Relaxed surfaces of Sr2Fe2Ge2N (C2/m)

Miller indices refer to the conventional cell with roughly a = 11.2 Å, b = 4.1 Å, c = 7.3 Å, beta = 126.3°. A slab's termination, or an adsorbate's site, needn't be the most stable one. Unless it was free, the lattice is the bulk crystal's, which may come from another functional.

A (001) slab (4 Fe, 4 Ge, 2 N and 4 Sr atoms, net moment 0.6 μB), relaxed in r2SCAN:
14
Lattice="4.1401 0 0 -2.0701 5.6933 0 0 0 24.6187" pbc="T T F"
Sr 2.07 3.781 7.723
Ge 0 1.248 7.896
Fe 2.07 0.499 8.932
N 0 4.437 9.334
Fe 0 2.687 9.852
Ge 2.07 1.927 10.902
Sr 2.07 5.096 11.098
Sr 0 2.433 13.521
Ge 0 5.602 13.716
Fe 2.07 4.842 14.767
N 2.07 3.092 15.285
Fe 2.07 1.336 15.687
Ge 0 0.588 16.722
Sr 0 3.748 16.896
